Relaxed point defects in SnGeO4 (Cmmm)

Each is one defect in a periodic cell, named by the atoms that it adds and removes. Nearby atoms may have rearranged, and its site needn't be the most stable one. Unless it was free, the lattice is the bulk crystal's, which may come from another functional.

One interstitial Cu atom (CuGe13O52Sn13, charge +1), loosely relaxed in r2SCAN:
79
Lattice="-6.4284 6.5445 3.0432 3.2142 3.2723 9.1296 3.2142 9.8168 0" pbc="T T T"
O -1.859 3.286 1.523
Ge 0.012 3.271 1.519
O -1.335 6.547 1.521
O 1.34 6.545 1.538
O 1.884 9.795 1.515
Ge 0.009 9.807 1.552
O -0.002 2.068 3.03
O -0.008 4.473 3.046
Sn -0.007 6.54 3.048
O 3.229 7.741 3.05
O -3.201 7.76 3.047
Sn -3.199 9.832 3.049
Sn 3.196 9.82 3.038
O -3.221 11.894 3.048
Sn 0.039 13.091 3.047
O -3.215 14.295 3.043
O -3.203 5.353 3.053
Sn -6.382 6.539 3.06
O 0.011 8.611 3.064
O 0.034 11.015 3.054
Ge 0.018 3.263 4.539
O 1.89 3.313 4.548
O -1.354 13.103 4.526
O -1.329 6.546 4.573
O 1.336 6.534 4.569
Ge 3.196 6.507 4.559
O -5.072 6.555 4.583
Ge -3.202 6.58 4.563
O -4.546 9.819 4.564
O -1.862 9.829 4.567
Ge 0.013 9.81 4.568
O 1.899 9.802 4.605
Ge -3.227 13.098 4.561
O 1.336 13.077 4.614
O 3.386 11.83 5.974
O 0.03 4.452 6.107
Sn 0.003 6.533 6.092
O 3.229 7.686 6.09
O -3.187 7.77 6.091
O -0.012 8.609 6.098
Sn 3.343 9.692 6.052
Sn -3.207 9.826 6.082
O -0.034 11.032 6.093
O -3.2 11.889 6.076
Sn -0.108 13.209 6.073
O 0.02 15.212 6.073
Cu 1.719 11.562 7.008
O -1.323 6.546 7.624
O 1.34 6.532 7.614
Ge 3.213 6.506 7.625
Ge -0.057 9.733 7.638
O 1.898 9.68 7.601
O -1.886 9.81 7.617
O 4.568 9.828 7.629
O -1.357 13.074 7.628
O 5.126 13.091 7.636
O 1.299 13.342 7.633
O -1.833 16.318 7.552
Ge 0.03 16.389 7.61
Ge 3.305 13.198 7.672
O 3.216 5.331 9.141
Sn 0.013 6.554 9.146
O 3.224 7.734 9.129
Sn -3.224 9.809 9.129
Sn 3.235 9.799 9.149
O 0.034 11.016 9.11
O -3.22 11.865 9.137
O 3.204 11.895 9.148
O -0.03 15.181 9.148
O 0.007 17.567 9.134
O -0.01 8.608 9.151
Sn -0.026 13.108 9.155
O 3.254 14.312 9.172
O -1.861 9.826 10.644
Ge 0.009 9.825 10.667
O -1.342 13.071 10.672
O 1.345 13.102 10.654
Ge 0.026 16.367 10.665
O 1.893 16.356 10.666

One interstitial Cu atom (CuGe13O52Sn13, charge +3), loosely relaxed in r2SCAN:
79
Lattice="-6.4284 6.5445 3.0432 3.2142 3.2723 9.1296 3.2142 9.8168 0" pbc="T T T"
O -1.871 3.256 1.533
Ge -0.012 3.287 1.497
O -1.353 6.58 1.509
O 1.304 6.559 1.514
Ge -0.005 9.827 1.522
O 1.863 9.839 1.513
O -0.057 4.503 3.033
Sn -0.03 6.555 3.033
O -3.231 7.773 3.033
O 0.043 8.612 3.036
Sn -3.258 9.847 3.029
Sn 3.177 9.864 3.042
O -3.21 11.898 3.046
O -3.231 14.3 3.039
O -0.019 2.11 3.066
O -3.177 5.347 3.081
Sn -6.395 6.535 3.059
O 3.221 7.765 3.069
O 0.015 11.009 3.066
Sn 0.022 13.081 3.056
Ge 0.05 3.373 4.506
Ge -0.072 9.743 4.508
Ge -3.276 13.115 4.543
O -1.388 13.115 4.511
O 1.878 3.295 4.576
O 1.307 6.519 4.551
Ge 3.154 6.479 4.556
O -5.086 6.558 4.593
Ge -3.212 6.632 4.551
O -1.339 6.607 4.568
O -1.903 9.818 4.552
O -4.581 9.857 4.565
O 1.885 9.929 4.686
O 1.319 12.989 4.7
O -0.01 4.46 6.087
Sn -0.004 6.555 6.084
O 3.137 7.643 6.085
O -3.208 7.804 6.089
O -0.001 8.649 6.086
Sn 3.466 9.563 6.076
Sn -3.237 9.843 6.08
O -0.125 11.08 6.081
Cu 1.6 11.462 6.088
O 3.326 11.847 6.093
O -3.212 11.903 6.067
Sn -0.269 13.363 6.097
O 0.067 15.283 6.088
O 1.885 9.936 7.475
O 1.319 12.995 7.484
O -1.832 16.371 7.54
O 1.328 6.502 7.603
Ge 3.202 6.477 7.621
O -1.316 6.592 7.618
O -1.888 9.813 7.6
O 5.107 13.108 7.623
Ge 0.051 16.447 7.617
Ge -0.06 9.736 7.667
O 4.591 9.808 7.66
O -1.392 13.097 7.676
Ge 3.277 13.182 7.665
O 3.222 5.336 9.139
Sn 0.018 6.553 9.137
O 3.169 7.762 9.091
O 0.047 8.606 9.14
Sn -3.201 9.811 9.141
Sn 3.184 9.844 9.118
O 0.008 10.999 9.107
O -3.233 11.85 9.127
O 3.189 11.917 9.107
Sn 0.029 13.062 9.129
O 3.16 14.313 9.137
O -0.012 15.16 9.102
O -0.013 17.568 9.149
O -1.352 13.095 10.623
O -1.857 9.795 10.654
Ge 0.002 9.822 10.675
O 1.34 13.086 10.66
Ge 0.052 16.354 10.671
O 1.901 16.368 10.66

One interstitial Cu atom (CuGe13O52Sn13, charge +2, atomic moments summing to 1 μB), loosely relaxed in r2SCAN:
79
Lattice="-6.4284 6.5445 3.0432 3.2142 3.2723 9.1296 3.2142 9.8168 0" pbc="T T T"
O -1.869 3.258 1.53
Ge -0.006 3.287 1.507
O -1.356 6.579 1.513
O 1.307 6.551 1.511
Ge -0.005 9.826 1.522
O 1.866 9.84 1.513
O -0.047 4.499 3.037
Sn -0.026 6.555 3.031
O -3.243 7.768 3.032
O 0.033 8.615 3.036
Sn -3.255 9.839 3.027
Sn 3.174 9.854 3.047
O -3.202 11.896 3.048
O -3.237 14.302 3.038
O -0.008 2.103 3.063
O -3.188 5.353 3.067
Sn -6.397 6.542 3.057
O 3.208 7.761 3.059
O 0.006 11.014 3.061
Sn 0.027 13.088 3.056
Ge 0.048 3.353 4.525
O -1.908 9.789 4.54
Ge -0.067 9.76 4.524
Ge -3.268 13.114 4.546
O -1.384 13.136 4.513
O 1.885 3.325 4.558
O 1.312 6.522 4.552
Ge 3.163 6.494 4.557
O -5.089 6.552 4.593
Ge -3.214 6.618 4.551
O -1.341 6.599 4.565
O -4.573 9.858 4.569
O 1.883 9.887 4.656
O 1.321 13.03 4.664
O -0.008 4.476 6.088
Sn -0.005 6.555 6.085
O 3.153 7.662 6.088
O -3.216 7.794 6.088
O -0.002 8.633 6.085
Sn 3.432 9.607 6.082
Sn -3.217 9.841 6.081
O -0.179 11.052 6.081
Cu 1.601 11.462 6.088
O -3.201 11.904 6.068
O 3.382 11.873 6.092
Sn -0.229 13.317 6.091
O 0.05 15.263 6.085
O 1.883 9.895 7.511
O 1.32 13.038 7.517
O -1.837 16.35 7.548
O 1.897 3.32 7.633
O 1.33 6.51 7.606
Ge 3.204 6.49 7.622
O -1.322 6.587 7.619
O -1.896 9.783 7.616
Ge -0.058 9.754 7.648
Ge 3.271 13.166 7.648
Ge 0.041 16.433 7.616
O 4.588 9.789 7.661
O -1.387 13.12 7.668
O 3.233 5.341 9.142
Sn 0.015 6.553 9.137
O 3.178 7.756 9.104
O 0.037 8.61 9.136
Sn -3.221 9.813 9.138
Sn 3.178 9.837 9.121
O -0.002 11.006 9.108
O -3.224 11.86 9.127
O 3.198 11.912 9.111
Sn 0.031 13.072 9.127
O 3.171 14.31 9.136
O -0.002 15.165 9.113
O -0.023 17.567 9.149
O -1.865 9.795 10.648
O -1.35 13.101 10.623
Ge -0.005 9.823 10.665
O 1.339 13.085 10.66
Ge 0.044 16.355 10.669
O 1.899 16.375 10.662
